Relaxed structures: P42/mnm MoO2(100) on Pm-3m SrTiO3(100)

6 cells of MoO2(100) on 5 of SrTiO3(100), with [01-1] along [011]; the film is strained by −0.1% and −4.4% in the plane and +3.0% along its normal. The learned potential PET-MAD placed the film on the substrate, for up to three pairs of terminations. DFT then relaxed up to 6 Å on each side of the interface, with the rest of the substrate held and the rest of the film rigid, and the same atoms of each slab alone.

The strained slab of P42/mnm MoO2(100) alone (30 Mo and 60 O atoms), relaxed in r2SCAN+rVV10:
90
Lattice="3.902 3.902 0 -11.7059 7.804 0 0 0 25.92" pbc="T T F"
O 1.386 2.574 6.758
O -3.817 3.874 6.758
O 0.731 5.132 6.759
O -4.472 6.432 6.759
O -9.674 7.733 6.759
O -5.117 9.077 6.758
Mo -3.08 2.649 8.047
Mo -4.381 7.851 8.047
Mo -9.583 9.152 8.047
Mo 1.391 3.93 8.108
Mo -3.811 5.231 8.108
Mo -9.014 6.531 8.108
O -1.521 1.632 8.71
O -2.196 4.304 8.727
O -7.398 5.605 8.727
O -2.822 6.835 8.71
O -8.025 8.135 8.71
O -8.699 10.807 8.727
O 1.003 1.01 9.46
O 0.201 3.568 9.509
O -5.002 4.869 9.509
O -0.298 6.212 9.46
O -5.5 7.513 9.46
O -6.302 10.072 9.509
Mo -0.507 1.864 10.496
Mo -1.211 4.726 10.499
Mo -6.413 6.026 10.499
Mo -1.808 7.067 10.496
Mo -7.011 8.367 10.496
Mo -7.714 11.229 10.499
O -1.917 3.014 11.405
O -3.217 8.216 11.405
O -8.42 9.517 11.405
O 2.533 4.29 11.489
O -2.67 5.59 11.489
O -7.873 6.891 11.489
O 0.631 2.32 11.969
O -4.571 3.621 11.969
O -0.024 4.964 11.979
O -5.227 6.265 11.979
O -10.43 7.566 11.979
O -5.872 8.824 11.969
Mo -3.165 2.627 12.994
Mo 1.387 3.928 12.994
Mo -3.815 5.229 12.994
Mo -9.018 6.529 12.994
Mo -4.466 7.83 12.994
Mo -9.668 9.131 12.994
O -1.793 1.601 14.066
O 2.759 2.902 14.066
O -2.443 4.202 14.066
O -7.646 5.503 14.066
O -3.094 6.804 14.066
O -8.296 8.104 14.066
O 0.819 0.94 14.495
O 0.169 3.542 14.495
O -5.034 4.842 14.495
O -0.481 6.143 14.495
O -5.684 7.444 14.495
O -6.335 10.045 14.495
Mo -0.578 1.962 15.485
Mo -1.229 4.564 15.485
Mo -6.431 5.864 15.485
Mo -1.879 7.165 15.485
Mo -7.082 8.466 15.485
Mo -7.732 11.067 15.485
O -1.967 2.986 16.604
O 2.585 4.287 16.604
O -2.617 5.588 16.604
O -7.82 6.888 16.604
O -3.268 8.189 16.604
O -8.47 9.489 16.604
O 0.552 2.327 17.148
O -4.651 3.628 17.148
O -0.098 4.928 17.148
O -5.301 6.229 17.148
O -10.504 7.53 17.148
O -5.951 8.83 17.148
Mo -3.167 2.629 17.969
Mo 1.385 3.93 17.969
Mo -3.818 5.23 17.969
Mo -9.02 6.531 17.969
Mo -4.468 7.832 17.969
Mo -9.671 9.132 17.969
O 1.957 2.689 19.302
O -3.246 3.99 19.302
O 1.307 5.29 19.302
O -3.896 6.591 19.302
O -9.099 7.892 19.302
O -4.546 9.192 19.302

The interface (30 Mo, 135 O, 25 Sr and 25 Ti atoms), relaxed in r2SCAN+rVV10:
215
Lattice="3.902 3.902 0 -11.7059 7.804 0 0 0 46.08" pbc="T T F"
O -5.815 3.937 6.745
O -1.913 3.937 6.745
O 1.989 3.937 6.745
O -9.717 7.839 6.745
O -5.815 7.839 6.745
Ti -2.012 1.905 6.839
Ti 1.89 1.905 6.839
O 0.046 1.98 6.752
Ti -5.914 5.806 6.839
Ti -2.012 5.806 6.839
O -7.758 5.881 6.752
O -3.856 5.881 6.752
O 0.046 5.881 6.752
Ti -5.914 9.708 6.839
O -7.758 9.783 6.752
Sr -3.937 3.886 8.579
Sr -0.035 3.886 8.579
Sr 3.867 3.886 8.579
Sr -7.839 7.787 8.579
Sr -3.937 7.788 8.579
O -1.932 1.957 8.68
O -5.834 5.859 8.68
O -1.932 5.859 8.68
O -9.736 9.761 8.68
O -5.834 9.761 8.68
Ti -1.994 1.948 10.647
Ti 1.908 1.948 10.647
O 0.022 1.952 10.63
O -5.825 3.902 10.631
O -1.923 3.902 10.631
O 1.979 3.903 10.631
Ti -5.896 5.85 10.647
Ti -1.994 5.85 10.647
O -7.782 5.854 10.63
O -3.88 5.854 10.63
O 0.022 5.854 10.63
O -9.727 7.804 10.631
O -5.825 7.805 10.631
O -7.782 9.756 10.63
Ti -5.896 9.752 10.647
Sr 0 0 12.569
O -1.951 1.951 12.569
O 1.951 1.951 12.569
Sr -3.902 3.902 12.569
Sr 0 3.902 12.569
O -5.853 5.853 12.569
O -1.951 5.853 12.569
Sr -7.804 7.804 12.569
Sr -3.902 7.804 12.569
O -5.853 9.755 12.569
Ti -1.951 1.951 14.52
O 0 1.951 14.52
Ti 1.951 1.951 14.52
O -5.853 3.902 14.52
O -1.951 3.902 14.52
O 1.951 3.902 14.52
O -7.804 5.853 14.52
Ti -5.853 5.853 14.52
O -3.902 5.853 14.52
Ti -1.951 5.853 14.52
O 0 5.853 14.52
O -9.755 7.804 14.52
O -5.853 7.804 14.52
O -7.804 9.755 14.52
Ti -5.853 9.755 14.52
Sr 0 0 16.471
O -1.951 1.951 16.471
O 1.951 1.951 16.471
Sr -3.902 3.902 16.471
Sr 0 3.902 16.471
O -5.853 5.853 16.471
O -1.951 5.853 16.471
Sr -7.804 7.804 16.471
Sr -3.902 7.804 16.471
O -5.853 9.755 16.471
Ti -1.951 1.951 18.422
O 0 1.951 18.422
Ti 1.951 1.951 18.422
O -5.853 3.902 18.422
O -1.951 3.902 18.422
O 1.951 3.902 18.422
O -7.804 5.853 18.422
Ti -5.853 5.853 18.422
O -3.902 5.853 18.422
Ti -1.951 5.853 18.422
O 0 5.853 18.422
O -9.755 7.804 18.422
O -5.853 7.804 18.422
O -7.804 9.755 18.422
Ti -5.853 9.755 18.422
Sr -0.001 0.018 20.348
O -1.94 1.958 20.342
O 1.934 1.954 20.333
O -5.854 5.829 20.337
O -1.955 5.857 20.349
Sr -7.81 7.797 20.341
O -5.847 9.767 20.32
Sr -3.905 3.9 20.368
Sr -0.002 3.914 20.36
Sr -3.906 7.79 20.352
O -7.805 9.761 22.196
O 0.034 1.974 22.326
O -1.946 3.91 22.299
O 1.976 3.925 22.305
O -7.835 5.839 22.277
O 0.012 5.86 22.348
O -9.755 7.812 22.338
O -5.871 7.785 22.262
O -1.965 7.792 22.325
Ti -1.942 1.974 22.405
Ti 1.974 1.977 22.37
Ti -5.887 5.837 22.386
O -3.921 5.841 22.355
Ti -1.961 5.849 22.415
Ti -5.878 9.744 22.352
Sr 0.03 3.921 24.136
Sr -11.66 7.842 24.123
Sr -7.83 7.79 24.103
Sr -3.977 7.782 24.111
Sr -3.929 3.912 24.182
O -5.989 5.864 24.242
O -5.977 9.677 24.195
O -9.596 9.818 24.241
O -1.854 1.979 24.259
O -1.947 5.826 24.276
O -9.217 6.992 26.537
O -3.623 2.925 26.607
O 0.859 4.206 26.594
O -4.189 5.536 26.595
O -4.783 8.116 26.555
O 1.104 1.462 26.781
Mo 1.583 2.994 27.897
Mo -3.522 4.322 27.939
Mo -4.819 9.536 27.884
Mo 0.933 5.593 27.956
Mo -4.252 6.894 27.97
Mo -9.522 8.187 27.971
O -1.971 3.291 28.577
O 2.527 4.655 28.577
O -2.648 5.986 28.607
O -7.881 7.249 28.645
O -3.328 8.505 28.643
O -8.55 9.778 28.566
O -4.662 3.988 29.329
O -5.996 9.176 29.263
O 0.555 2.685 29.364
O -0.24 5.246 29.364
O -5.454 6.532 29.351
O -10.665 7.8 29.387
Mo -0.372 1.179 30.364
Mo -0.967 3.536 30.371
Mo -6.167 4.836 30.376
Mo -1.659 6.393 30.373
Mo -6.866 7.688 30.354
Mo -7.47 10.026 30.358
O 2.82 3.375 31.261
O -2.377 4.683 31.268
O -7.572 5.986 31.282
O -1.822 2.051 31.356
O -3.114 7.257 31.369
O -8.321 8.548 31.363
O 0.821 1.421 31.84
O 0.176 3.989 31.84
O -5.017 5.294 31.838
O -0.471 6.63 31.845
O -5.667 7.929 31.832
O -6.325 10.482 31.833
Mo 1.583 2.991 32.862
Mo -3.619 4.292 32.862
Mo 0.933 5.592 32.862
Mo -4.27 6.893 32.862
Mo -9.472 8.194 32.862
Mo -4.92 9.494 32.862
O -2.248 3.265 33.934
O 2.305 4.566 33.934
O -2.898 5.867 33.934
O -8.101 7.167 33.934
O -3.548 8.468 33.934
O -8.751 9.768 33.934
O 0.365 2.604 34.363
O -4.838 3.905 34.363
O -0.286 5.206 34.363
O -5.488 6.506 34.363
O -10.691 7.807 34.363
O -6.139 9.108 34.363
Mo -0.383 1.025 35.353
Mo -1.033 3.627 35.353
Mo -6.236 4.927 35.353
Mo -1.683 6.228 35.353
Mo -6.886 7.529 35.353
Mo -7.536 10.13 35.353
O -1.771 2.049 36.472
O 2.781 3.35 36.472
O -2.421 4.65 36.472
O -7.624 5.951 36.472
O -3.072 7.252 36.472
O -8.274 8.552 36.472
O 0.748 1.39 37.016
O 0.097 3.991 37.016
O -5.105 5.292 37.016
O -0.553 6.593 37.016
O -5.756 7.893 37.016
O -6.406 10.495 37.016
Mo 1.581 2.993 37.837
Mo -3.622 4.293 37.837
Mo 0.93 5.594 37.837
Mo -4.272 6.894 37.837
Mo -9.475 8.195 37.837
Mo -4.923 9.496 37.837
O -3.05 3.052 39.17
O 1.503 4.353 39.17
O -3.7 5.654 39.17
O -8.903 6.955 39.17
O -4.35 8.255 39.17
O -9.553 9.556 39.17
